Relaxed structures from a DFT study of the etch step (*O)2SiF2 + CF2(g) → (*O)SiF2-CF2-*O (CF2 inserting into the Si-O back bond) on α-quartz SiO2(0001) with 9.7 geminal silanols per nm²

They can include metastable forms, forms that only their symmetry keeps from distorting, and reference structures, such as a clean host or a free molecule. Many lattices were held, and may come from another functional. Learned potentials proposed many of the starting structures, and made any amorphous part.

A slab (1 C, 4 F, 26 H, 82 O and 35 Si atoms), relaxed in r2SCAN+rVV10 with the first 56 atoms held:
148
Lattice="12.8783 0 0 -6.4392 11.153 0 0 0 25" pbc="T T F"
O 4.898 0.035 6
H 0.004 0.703 6.009
O 0.299 1.628 6
H 8.283 2.296 6.009
O 8.578 3.221 6
H 3.683 3.89 6.009
O 3.978 4.815 6
H -0.916 5.483 6.009
O -0.621 6.408 6
H 7.363 7.076 6.009
O 7.658 8.001 6
H 2.764 8.669 6.009
O 3.058 9.595 6
H -1.836 10.263 6.009
H 6.634 0.006 6.192
H 2.035 1.599 6.192
H 10.314 3.192 6.192
H 5.714 4.786 6.192
H 1.115 6.379 6.192
H -3.484 7.972 6.192
H 4.794 9.565 6.192
O 7.541 0.274 6.441
O 2.942 1.867 6.441
O -1.658 3.46 6.441
O 6.621 5.053 6.441
O 2.022 6.647 6.441
O -2.578 8.24 6.441
O 5.701 9.833 6.441
Si 4.106 0.968 7.098
Si -0.493 2.562 7.098
Si 7.786 4.155 7.098
Si 3.187 5.748 7.098
Si -1.413 7.341 7.098
Si 6.866 8.935 7.098
Si 2.267 10.528 7.098
O 9.677 0.513 7.697
O 5.077 2.107 7.697
O 0.478 3.7 7.697
O 8.757 5.293 7.697
O 4.157 6.887 7.697
O -0.442 8.48 7.697
O -5.042 10.073 7.697
O -0.869 1.538 8.291
O 7.41 3.131 8.291
O 2.81 4.724 8.291
O -1.789 6.317 8.291
O 6.49 7.911 8.291
O 1.891 9.504 8.291
O -2.709 11.097 8.291
Si 10.744 0.739 8.89
Si 6.144 2.333 8.89
Si 1.545 3.926 8.89
Si -3.054 5.519 8.89
Si 5.225 7.113 8.89
Si 0.625 8.706 8.89
Si -3.974 10.299 8.89
O 6.67 0.913 9.451
O 10.286 4.104 9.497
O 5.697 5.69 9.48
O 1.082 7.283 9.484
O -3.464 8.893 9.479
O 4.802 10.468 9.458
O 2.045 2.533 9.558
O 10.057 1.571 10.09
O 5.471 3.149 10.106
O 0.833 4.764 10.076
O 9.141 6.392 10.093
O 4.508 7.935 10.075
O -0.063 9.537 10.088
O -4.663 11.132 10.091
Si 4.445 9.438 10.649
Si 1.717 1.458 10.729
Si 10.002 3.063 10.703
Si 5.415 4.654 10.689
Si 0.8 6.252 10.694
Si -3.742 7.889 10.715
Si -0.108 11.042 10.651
O 4.84 0.162 11.201
O 2.962 9.708 11.221
O 0.237 1.667 11.333
O 3.943 4.834 11.329
O 8.537 3.268 11.351
O -0.628 6.468 11.413
O 7.722 8.258 11.415
O -1.74 3.299 11.828
O 6.544 4.903 11.816
O 1.952 6.478 11.802
O -2.597 8.104 11.834
O 5.518 9.629 11.835
O 7.381 0.092 11.862
O 2.786 1.567 11.96
Si 3.241 5.769 12.447
Si 2.307 10.584 12.414
Si 4.156 0.884 12.461
Si -0.46 2.573 12.482
Si 7.828 4.187 12.484
Si -1.34 7.388 12.544
Si 6.82 9.001 12.528
O 9.773 0.562 12.912
O 0.643 3.629 13.004
O 8.903 5.257 13.019
O 4.303 6.851 12.962
O 5.134 1.956 13.138
O -0.278 8.467 13.112
O -5.295 10.229 13.292
O -2.511 10.808 13.532
O 7.336 3.306 13.741
O 2.801 4.921 13.748
O 6.467 7.99 13.72
O 2.005 9.646 13.693
O -0.907 1.692 13.752
O -1.836 6.54 13.819
Si 10.709 0.797 14.226
Si 6.153 2.382 14.332
Si 1.55 4.056 14.273
Si -3.035 5.564 14.315
Si 5.225 7.124 14.271
Si 0.791 8.772 14.291
Si -4.921 10.46 14.831
C -3.023 10.611 14.754
O 4.945 10.614 14.821
O -2.17 4.296 14.865
O 5.963 5.857 14.938
O 1.511 7.473 14.932
O 6.993 1.185 15.018
O 2.333 2.861 15.053
H 1.054 6.628 15.142
H 4.502 9.782 15.079
H 10.294 3.458 15.155
H -0.357 4.761 15.203
H 5.555 5.006 15.199
F -2.546 9.37 15.189
H 6.667 0.289 15.251
H 8.88 1.525 15.297
O 9.844 1.684 15.291
O 0.605 4.946 15.264
H 3.366 7.782 15.302
O 4.319 7.997 15.313
H 4.302 3.092 15.368
O 5.26 3.273 15.373
H 7.983 6.231 15.356
O 0.108 9.723 15.436
F 0.972 0.64 15.482
H 1.816 2.201 15.531
O 8.947 6.253 15.462
F 3.952 0.366 15.649
H -0.79 9.489 15.704
F -5.284 9.316 15.835

A slab (1 C, 4 F, 26 H, 82 O and 35 Si atoms), relaxed in r2SCAN+rVV10 with the first 56 atoms held:
148
Lattice="12.8783 0 0 -6.4392 11.153 0 0 0 25" pbc="T T F"
O 4.898 0.035 6
H 0.004 0.703 6.009
O 0.299 1.628 6
H 8.283 2.296 6.009
O 8.578 3.221 6
H 3.683 3.89 6.009
O 3.978 4.815 6
H -0.916 5.483 6.009
O -0.621 6.408 6
H 7.363 7.076 6.009
O 7.658 8.001 6
H 2.764 8.669 6.009
O 3.058 9.595 6
H -1.836 10.263 6.009
H 6.634 0.006 6.192
H 2.035 1.599 6.192
H 10.314 3.192 6.192
H 5.714 4.786 6.192
H 1.115 6.379 6.192
H -3.484 7.972 6.192
H 4.794 9.565 6.192
O 7.541 0.274 6.441
O 2.942 1.867 6.441
O -1.658 3.46 6.441
O 6.621 5.053 6.441
O 2.022 6.647 6.441
O -2.578 8.24 6.441
O 5.701 9.833 6.441
Si 4.106 0.968 7.098
Si -0.493 2.562 7.098
Si 7.786 4.155 7.098
Si 3.187 5.748 7.098
Si -1.413 7.341 7.098
Si 6.866 8.935 7.098
Si 2.267 10.528 7.098
O 9.677 0.513 7.697
O 5.077 2.107 7.697
O 0.478 3.7 7.697
O 8.757 5.293 7.697
O 4.157 6.887 7.697
O -0.442 8.48 7.697
O -5.042 10.073 7.697
O -0.869 1.538 8.291
O 7.41 3.131 8.291
O 2.81 4.724 8.291
O -1.789 6.317 8.291
O 6.49 7.911 8.291
O 1.891 9.504 8.291
O -2.709 11.097 8.291
Si 10.744 0.739 8.89
Si 6.144 2.333 8.89
Si 1.545 3.926 8.89
Si -3.054 5.519 8.89
Si 5.225 7.113 8.89
Si 0.625 8.706 8.89
Si -3.974 10.299 8.89
O 6.686 0.913 9.434
O 10.279 4.102 9.494
O 5.688 5.686 9.478
O 1.099 7.29 9.491
O -3.469 8.893 9.487
O 4.811 10.48 9.483
O 2.025 2.528 9.553
O 10.042 1.571 10.083
O 5.466 3.149 10.102
O 0.827 4.766 10.07
O 9.145 6.393 10.095
O 4.537 7.946 10.089
O -0.08 9.534 10.078
O -4.664 11.13 10.092
Si -0.114 11.043 10.627
Si 1.705 1.456 10.728
Si 9.991 3.061 10.698
Si 5.407 4.652 10.689
Si 0.791 6.25 10.689
Si -3.747 7.888 10.722
Si 4.479 9.445 10.68
O 4.834 0.193 11.154
O 0.227 1.638 11.35
O 3.932 4.831 11.326
O 2.994 9.699 11.26
O 8.528 3.27 11.352
O -0.647 6.484 11.378
O 7.719 8.243 11.43
O 7.369 0.072 11.843
O -1.745 3.292 11.815
O 6.537 4.908 11.815
O 1.919 6.447 11.827
O 2.791 1.599 11.936
O -2.612 8.111 11.854
O 5.561 9.643 11.867
Si 4.202 0.982 12.403
Si 2.29 10.581 12.419
Si -0.484 2.55 12.488
Si 7.834 4.21 12.477
Si 3.217 5.74 12.457
Si -1.345 7.381 12.533
Si 6.835 8.962 12.575
O 9.716 0.591 12.919
O 5.199 2.116 12.962
O 0.624 3.605 13.002
O 8.918 5.283 12.986
O 4.254 6.836 12.983
O -0.289 8.467 13.1
O -5.192 10.14 13.354
O -2.377 11.062 13.613
O 6.442 7.921 13.717
O 1.964 9.648 13.7
O -0.965 1.701 13.764
O 7.362 3.367 13.772
O 2.793 4.873 13.755
O -1.805 6.503 13.798
Si 10.642 0.822 14.241
Si 6.141 2.43 14.251
Si 1.534 4.012 14.271
Si -3.025 5.555 14.295
Si 5.184 7.099 14.288
Si 0.76 8.764 14.295
C -4.886 10.347 14.666
O 6.938 1.176 14.895
O -2.182 4.282 14.856
Si -3.019 10.387 14.893
O 4.815 10.638 14.864
F 1.027 0.427 15.042
O 2.294 2.796 15.046
O 5.905 5.828 14.966
O 1.441 7.472 14.983
H 10.265 3.448 15.143
H 1.012 6.595 15.116
F -2.545 8.902 15.098
H 4.391 9.795 15.098
H 6.568 0.332 15.213
H -0.361 4.735 15.202
H 5.488 4.981 15.219
H 8.818 1.589 15.276
O 9.781 1.747 15.283
H 4.253 3.044 15.31
O 5.209 3.228 15.331
O 0.601 4.923 15.258
H 7.986 6.216 15.326
H 3.336 7.764 15.324
O 4.287 7.984 15.328
H 1.779 2.045 15.366
O 8.948 6.244 15.438
O 0.06 9.723 15.437
F -5.459 9.462 15.517
H -0.434 9.279 16.133
F 3.815 0.034 16.195

A slab (1 C, 4 F, 26 H, 82 O and 35 Si atoms), relaxed in r2SCAN+rVV10 with the first 56 atoms held:
148
Lattice="12.8783 0 0 -6.4392 11.153 0 0 0 25" pbc="T T F"
O 4.898 0.035 6
H 0.004 0.703 6.009
O 0.299 1.628 6
H 8.283 2.296 6.009
O 8.578 3.222 6
H 3.683 3.89 6.009
O 3.978 4.815 6
H -0.916 5.483 6.009
O -0.621 6.408 6
H 7.363 7.076 6.009
O 7.658 8.001 6
H 2.764 8.669 6.009
O 3.058 9.595 6
H -1.836 10.263 6.009
H 6.634 0.006 6.192
H 2.035 1.599 6.192
H 10.314 3.192 6.192
H 5.714 4.786 6.192
H 1.115 6.379 6.192
H -3.484 7.972 6.192
H 4.794 9.565 6.192
O 7.541 0.274 6.441
O 2.942 1.867 6.441
O -1.658 3.46 6.441
O 6.621 5.054 6.441
O 2.022 6.647 6.441
O -2.578 8.24 6.441
O 5.701 9.833 6.441
Si 4.106 0.968 7.098
Si -0.493 2.562 7.098
Si 7.786 4.155 7.098
Si 3.186 5.748 7.098
Si -1.413 7.342 7.098
Si 6.866 8.935 7.098
Si 2.267 10.528 7.098
O 9.677 0.514 7.697
O 5.077 2.107 7.697
O 0.478 3.7 7.697
O 8.757 5.293 7.697
O 4.157 6.887 7.697
O -0.442 8.48 7.697
O -5.042 10.073 7.697
O -0.869 1.538 8.291
O 7.41 3.131 8.291
O 2.81 4.724 8.291
O -1.789 6.317 8.291
O 6.49 7.911 8.291
O 1.891 9.504 8.291
O -2.709 11.097 8.291
Si 10.744 0.739 8.89
Si 6.144 2.333 8.89
Si 1.545 3.926 8.89
Si -3.054 5.519 8.89
Si 5.224 7.113 8.89
Si 0.625 8.706 8.89
Si -3.974 10.299 8.89
O 6.671 0.914 9.451
O 10.287 4.104 9.498
O 5.697 5.69 9.48
O 1.081 7.284 9.486
O -3.464 8.892 9.48
O 4.802 10.468 9.459
O 2.044 2.533 9.558
O 10.057 1.57 10.091
O 5.47 3.149 10.107
O 0.832 4.764 10.077
O 9.141 6.391 10.093
O 4.508 7.935 10.076
O -0.065 9.538 10.088
O -4.663 11.131 10.092
Si 4.445 9.438 10.65
Si 1.717 1.458 10.729
Si 10.002 3.063 10.704
Si 5.414 4.654 10.688
Si 0.799 6.251 10.696
Si -3.742 7.889 10.716
Si -0.108 11.043 10.65
O 4.84 0.167 11.199
O 2.962 9.707 11.224
O 0.236 1.666 11.332
O 3.942 4.833 11.328
O 8.537 3.268 11.352
O -0.628 6.468 11.415
O 7.722 8.257 11.416
O -1.74 3.297 11.83
O 6.544 4.903 11.815
O 1.951 6.476 11.804
O -2.597 8.105 11.835
O 5.519 9.63 11.835
O 7.381 0.092 11.862
O 2.785 1.568 11.96
Si 3.241 5.769 12.448
Si 2.306 10.584 12.416
Si 4.157 0.887 12.459
Si -0.46 2.571 12.483
Si 7.828 4.188 12.484
Si -1.34 7.388 12.545
Si 6.82 9 12.529
O 9.773 0.561 12.914
O 0.645 3.625 13.005
O 8.903 5.259 13.017
O 4.303 6.851 12.962
O 5.133 1.961 13.137
O -0.277 8.466 13.114
O -5.293 10.228 13.293
O -2.507 10.811 13.53
O 7.336 3.307 13.741
O 2.803 4.918 13.748
O 6.466 7.99 13.722
O 2.004 9.646 13.695
O -0.906 1.688 13.753
O -1.838 6.542 13.82
Si 10.71 0.794 14.227
Si 6.154 2.382 14.33
Si 1.553 4.052 14.274
Si -3.032 5.557 14.313
Si 5.225 7.123 14.271
Si 0.791 8.769 14.293
C -3.018 10.6 14.75
Si -4.916 10.456 14.831
O 4.945 10.61 14.82
O -2.162 4.289 14.852
O 5.966 5.854 14.936
O 1.512 7.47 14.932
O 6.997 1.181 15.008
O 2.337 2.858 15.053
H 10.301 3.454 15.15
H 1.056 6.625 15.141
H 4.501 9.781 15.082
H -0.355 4.754 15.2
H 5.556 5.006 15.201
F -2.547 9.35 15.165
H 6.665 0.291 15.251
H 8.882 1.524 15.296
O 9.847 1.681 15.294
O 0.607 4.94 15.265
H 3.364 7.776 15.301
O 4.317 7.99 15.316
H 4.304 3.087 15.37
O 5.262 3.266 15.379
H 7.986 6.219 15.357
O 0.111 9.718 15.441
F 0.979 0.636 15.485
H 1.82 2.197 15.529
O 8.949 6.228 15.47
F 3.966 0.339 15.657
H -0.78 9.476 15.722
F -5.279 9.312 15.836
